Relaxed surfaces of Cs2LiScF6 (Fm-3m)

Miller indices refer to the conventional cell with roughly a = 8.6 Å. A slab's termination, or an adsorbate's site, needn't be the most stable one. Unless it was free, the lattice is the bulk crystal's, which may come from another functional.

A (111) slab (12 Cs, 36 F, 6 Li and 6 Sc atoms), relaxed in r2SCAN with the first 22 atoms held:
60
Lattice="6.1117 0 0 0 10.5858 0 0 0 31.3506" pbc="T T F"
Li 3.056 1.764 13.18
Li 0 7.057 13.18
Cs 0 0 14.428
Cs 3.056 5.293 14.428
F 1.444 2.695 14.496
F 4.668 2.695 14.496
F 0 5.196 14.496
F 1.612 7.988 14.496
F 4.5 7.988 14.496
F 3.056 10.489 14.496
Sc 0 3.529 15.675
Sc 3.056 8.822 15.675
Cs 3.056 1.764 16.923
F 0 1.861 16.854
F 1.444 4.362 16.854
F 4.668 4.362 16.854
Cs 0 7.057 16.923
F 3.056 7.154 16.854
F 1.612 9.655 16.854
F 4.5 9.655 16.854
Li 0 0 18.17
Li 3.056 5.293 18.17
Li 0 3.511 9.142
Cs 0 7.217 9.249
Cs 3.056 1.585 9.273
F 1.564 4.334 9.49
F 4.547 4.334 9.49
F 3.056 6.762 9.454
F 0 1.765 9.571
F 1.382 9.842 9.587
F 4.73 9.842 9.587
Sc 3.056 5.216 10.638
Sc 0 0.036 10.748
F 3.056 3.544 11.831
F 1.604 6.064 11.796
F 4.508 6.064 11.796
Cs 3.056 8.783 11.84
F 1.475 0.891 11.906
F 4.637 0.891 11.906
F 0 8.912 11.891
Cs 0 3.529 12.08
Cs 0 3.528 19.271
F 1.475 6.166 19.445
F 4.637 6.166 19.445
F 3.056 3.514 19.519
F 0 8.731 19.46
Cs 3.056 8.86 19.511
F 1.604 0.993 19.555
F 4.508 0.993 19.555
Sc 0 7.021 20.603
Sc 3.056 1.841 20.713
F 0 5.292 21.78
F 1.382 7.801 21.764
F 4.73 7.801 21.764
F 3.056 0.295 21.897
F 1.564 2.723 21.86
F 4.547 2.723 21.86
Cs 3.056 5.472 22.078
Cs 0 10.426 22.102
Li 0 3.547 22.208

A (111) slab (6 Cs, 18 F, 3 Li and 3 Sc atoms), relaxed in r2SCAN with the first 10 atoms held:
30
Lattice="6.1117 0 0 -3.0559 5.2929 0 0 0 30.1031" pbc="T T F"
Cs 0 0 13.18
F -1.444 2.695 13.249
F 1.444 2.695 13.249
F 0 5.196 13.249
Sc 0 3.529 14.428
F 0 1.861 15.607
F -1.444 4.362 15.607
F 1.444 4.362 15.607
Cs 3.056 1.764 15.675
Li 0 0 16.923
Cs 3.056 1.764 7.633
F 0 1.63 8.262
F -1.644 4.478 8.262
F 1.644 4.478 8.262
Sc 0 0 9.33
Cs 0 3.529 10.475
F 1.477 0.853 10.609
F 4.635 0.853 10.609
F 3.056 3.587 10.609
Li 3.056 1.764 11.143
Cs 0 3.529 17.93
F 1.595 0.921 18.577
F 4.517 0.921 18.577
F 3.056 3.452 18.577
Sc 3.056 1.764 19.621
F 3.056 0.05 20.841
F 1.571 2.621 20.841
F 4.54 2.621 20.841
Cs 0 0 20.943
Li 0 3.529 20.988

A (110) slab (8 Cs, 24 F, 4 Li and 4 Sc atoms), relaxed in r2SCAN with the first 16 atoms held:
40
Lattice="6.1117 0 0 0 8.6433 0 0 0 28.4356" pbc="T T F"
Li 3.056 0 12.69
Cs 0 2.161 12.69
F 3.056 2.279 12.69
Sc 3.056 4.322 12.69
F 3.056 6.364 12.69
Cs 0 6.482 12.69
F 1.612 4.322 14.134
F 4.5 4.322 14.134
F 1.444 0 14.302
F 4.668 0 14.302
Sc 0 0 15.746
F 0 2.042 15.746
Cs 3.056 2.161 15.746
Li 0 4.322 15.746
Cs 3.056 6.482 15.746
F 0 6.601 15.746
F 1.439 0 8.377
F 4.672 0 8.377
Cs 3.056 2.116 9.398
Cs 3.056 6.528 9.398
Sc 0 0 9.679
F 0 2.121 9.756
F 0 6.522 9.756
Li 0 4.322 10.262
F 1.477 0 11.164
F 4.634 0 11.164
F 1.621 4.322 11.205
F 4.49 4.322 11.205
F 1.434 0 17.231
F 4.677 0 17.231
F 1.578 4.322 17.271
F 4.533 4.322 17.271
Li 3.056 0 18.173
F 3.056 2.2 18.68
F 3.056 6.443 18.68
Sc 3.056 4.322 18.757
Cs 0 2.206 19.038
Cs 0 6.437 19.038
F 1.616 4.322 20.058
F 4.495 4.322 20.058

A (331) slab (12 Cs, 36 F, 6 Li and 6 Sc atoms), relaxed in r2SCAN with the first 21 atoms held:
60
Lattice="6.1117 0 0 3.0559 13.3202 0 0 0 29.1055" pbc="T T F"
Li 3.056 2.103 12.57
F 1.612 6.641 12.984
F 4.5 6.641 12.984
Cs 0 0 13.066
F 6.112 13.205 13.093
Sc 6.112 11.217 13.561
F 6.112 9.229 14.03
F 1.444 2.473 14.139
F 4.668 2.473 14.139
Cs 3.056 9.114 14.057
Li 6.112 7.011 14.553
Cs 3.056 4.907 15.048
F 4.668 11.548 14.967
F 7.556 11.548 14.967
F 6.112 4.792 15.076
Sc 6.112 2.804 15.544
Cs 3.056 0.701 16.04
F 6.112 0.817 16.013
F 4.5 7.38 16.122
F 7.724 7.38 16.122
Li 3.056 11.918 16.536
F 1.431 1.093 8.334
F 4.68 1.093 8.334
Cs 3.056 3.413 8.883
F 6.112 3.429 9.245
Sc 6.112 1.364 9.619
Li 6.112 5.205 9.55
Cs 6.112 12.628 9.869
F 1.554 5.922 10.183
F 4.558 5.922 10.183
F 3.056 12.632 10.156
F 1.473 1.71 11.041
F 4.638 1.71 11.041
F 3.056 8.221 11.043
Cs 6.112 8.401 11.081
Li 3.056 11.024 11.156
Sc 3.056 6.289 11.591
F 3.056 4.3 11.951
F 4.682 10.896 12.053
F 7.541 10.896 12.053
Cs 6.112 4.117 12.255
F 1.444 3.186 16.917
F 4.668 3.186 16.917
F 3.056 9.681 16.999
Cs 6.112 9.839 17.251
Sc 3.056 7.693 17.578
F 3.056 5.602 17.908
Li 3.056 3.287 17.952
F 4.64 12.451 17.973
F 7.584 12.451 17.973
Cs 6.112 5.733 18.348
F 3.056 1.609 18.83
F 4.457 7.991 18.896
F 7.767 7.991 18.896
Cs 6.112 1.561 19.265
Sc 6.112 12.815 19.472
F 6.112 10.905 19.892
Cs 3.056 10.612 20.293
F 4.654 13.167 20.704
F 7.569 13.167 20.704
